Relaxed structures: Fm-3m Cu(100) on Fm-3m LiCl(100)

2 cells of Cu(100) on 1 of LiCl(100), with [010] along [011]; the film is strained by +0.7% and +0.7% in the plane and −0.9% along its normal. The learned potential PET-MAD placed the film on the substrate, for up to three pairs of terminations. DFT then relaxed up to 6 Å on each side of the interface, with the rest of the substrate held and the rest of the film rigid, and the same atoms of each slab alone.

The interface (8 Cl, 14 Cu and 8 Li atoms), relaxed in r2SCAN+rVV10:
30
Lattice="3.5939 0 0 0 3.5939 0 0 0 44.8" pbc="T T F"
Cl 0.003 3.591 6.941
Li 1.8 1.8 7.117
Li 0.009 0.006 9.482
Cl 1.797 1.794 9.548
Cl 0 0 12.067
Li 1.797 1.797 12.067
Li 0 0 14.608
Cl 1.797 1.797 14.608
Cl 0 0 17.149
Li 1.797 1.797 17.149
Li 0 0 19.691
Cl 1.797 1.797 19.691
Cl 0 0.001 22.222
Li 1.797 1.798 22.229
Li 0.002 3.592 24.73
Cl 1.797 1.798 24.773
Cu 1.777 1.824 27.449
Cu 3.575 0.026 27.593
Cu 1.777 0.026 29.23
Cu 3.575 1.823 29.23
Cu 3.574 0.026 31.001
Cu 1.777 1.823 30.989
Cu 1.777 0.026 32.744
Cu 3.574 1.823 32.744
Cu 3.574 0.027 34.48
Cu 1.777 1.824 34.48
Cu 1.774 0.025 36.242
Cu 3.571 1.823 36.242
Cu 3.571 0.025 37.942
Cu 1.774 1.822 37.942

The slab of Fm-3m LiCl(100) alone (8 Cl and 8 Li atoms), relaxed in r2SCAN+rVV10:
16
Lattice="3.5939 0 0 0 3.5939 0 0 0 32" pbc="T T F"
Cl 0.003 3.591 7.059
Li 1.8 1.8 7.235
Li 0.009 0.006 9.6
Cl 1.797 1.794 9.665
Cl 0 0 12.184
Li 1.797 1.797 12.184
Li 0 0 14.726
Cl 1.797 1.797 14.726
Cl 0 0 17.267
Li 1.797 1.797 17.267
Li 0 0 19.808
Cl 1.797 1.797 19.808
Cl 0.003 0.001 22.334
Li 1.8 1.8 22.41
Li 3.591 0.002 24.758
Cl 1.8 1.8 24.941

The strained slab of Fm-3m Cu(100) alone (14 Cu atoms), relaxed in r2SCAN+rVV10:
14
Lattice="3.5939 0 0 0 3.5939 0 0 0 24" pbc="T T F"
Cu 3.578 0.03 6.802
Cu 1.78 1.829 6.801
Cu 1.78 0.033 8.505
Cu 3.578 1.828 8.505
Cu 3.578 0.032 10.265
Cu 1.782 1.83 10.266
Cu 1.782 0.032 12.001
Cu 3.579 1.829 12.001
Cu 3.579 0.033 13.736
Cu 1.782 1.83 13.736
Cu 1.779 0.031 15.498
Cu 3.576 1.828 15.498
Cu 3.576 0.031 17.199
Cu 1.779 1.828 17.199
